Relaxed crystal structures

CuBe2AlTe4 (I-4), relaxed in r2SCAN+rVV10:
{"group": "I-4", "cell": {"a": 5.833, "c": 11.611}, "sites": [["Be", "2a", 0, 0, 0], ["Be", "2c", 0, 0.5, 0.25], ["Cu", "2d", 0, 0.5, 0.75], ["Al", "2b", 0, 0, 0.5], ["Te", "8g", 0.2297, 0.2453, 0.1282]]}

CuBe3AlTe5 (P1), relaxed in r2SCAN+rVV10:
{"group": "P1", "cell": {"a": 7.097, "b": 7.077, "c": 5.798, "alpha": 65.87, "beta": 65.95, "gamma": 80.51}, "sites": [["Cu", "1a", 0, 0, 0], ["Al", "1a", 0.2035, 0.406, 0.1863], ["Be", "1a", 0.4127, 0.8051, 0.3948], ["Be", "1a", 0.6053, 0.1982, 0.5954], ["Be", "1a", 0.8003, 0.6078, 0.784], ["Te", "1a", 0.3176, 0.0889, 0.0395], ["Te", "1a", 0.5192, 0.5072, 0.2462], ["Te", "1a", 0.6957, 0.9025, 0.4578], ["Te", "1a", 0.8883, 0.3068, 0.6525], ["Te", "1a", 0.1012, 0.7115, 0.8131]]}

CuZn2AlTe4 (I-4), relaxed in r2SCAN+rVV10:
{"group": "I-4", "cell": {"a": 6.047, "c": 12.083}, "sites": [["Zn", "2a", 0, 0, 0], ["Zn", "2c", 0, 0.5, 0.25], ["Cu", "2d", 0, 0.5, 0.75], ["Al", "2b", 0, 0, 0.5], ["Te", "8g", 0.2561, 0.246, 0.1279]]}

CuBe2BSe4 (I-42m), relaxed in r2SCAN+rVV10:
{"group": "I-42m", "cell": {"a": 5.22, "c": 9.944}, "sites": [["Cu", "2a", 0, 0, 0], ["B", "2b", 0, 0, 0.5], ["Be", "4d", 0, 0.5, 0.25], ["Se", "8i", 0.274, 0.274, 0.1244]]}

CuBe2BS4 (I-42m), relaxed in r2SCAN+rVV10:
{"group": "I-42m", "cell": {"a": 4.925, "c": 9.341}, "sites": [["Cu", "2a", 0, 0, 0], ["B", "2b", 0, 0, 0.5], ["Be", "4d", 0, 0.5, 0.25], ["S", "8i", 0.2772, 0.2772, 0.1241]]}

CuBe2BS4 (I-4), relaxed in r2SCAN+rVV10:
{"group": "I-4", "cell": {"a": 4.833, "c": 9.737}, "sites": [["Be", "2a", 0, 0, 0], ["Be", "2c", 0, 0.5, 0.25], ["Cu", "2d", 0, 0.5, 0.75], ["B", "2b", 0, 0, 0.5], ["S", "8g", 0.2548, 0.2784, 0.1155]]}

CuBe2BS4 (Pmn21), relaxed in r2SCAN+rVV10:
{"group": "Pmn2_1", "cell": {"a": 6.913, "b": 5.818, "c": 5.646}, "sites": [["Be", "4b", 0.2512, 0.3271, 0], ["Cu", "2a", 0, 0.8414, 0.0056], ["B", "2a", 0, 0.1817, 0.4978], ["S", "4b", 0.2262, 0.3332, 0.3751], ["S", "2a", 0, 0.1973, 0.8434], ["S", "2a", 0, 0.8621, 0.4004]]}

CuBe2BS4 (Pnma), relaxed in r2SCAN+rVV10:
{"group": "Pnma", "cell": {"a": 11.742, "b": 7.026, "c": 5.647}, "sites": [["Be", "8d", 0.1637, 0.502, 0.3268], ["Cu", "4c", 0.4257, 0.75, 0.1819], ["B", "4c", 0.408, 0.25, 0.3242], ["S", "8d", 0.331, 0.0296, 0.203], ["S", "4c", 0.0674, 0.25, 0.2571], ["S", "4c", 0.1012, 0.75, 0.1715]]}
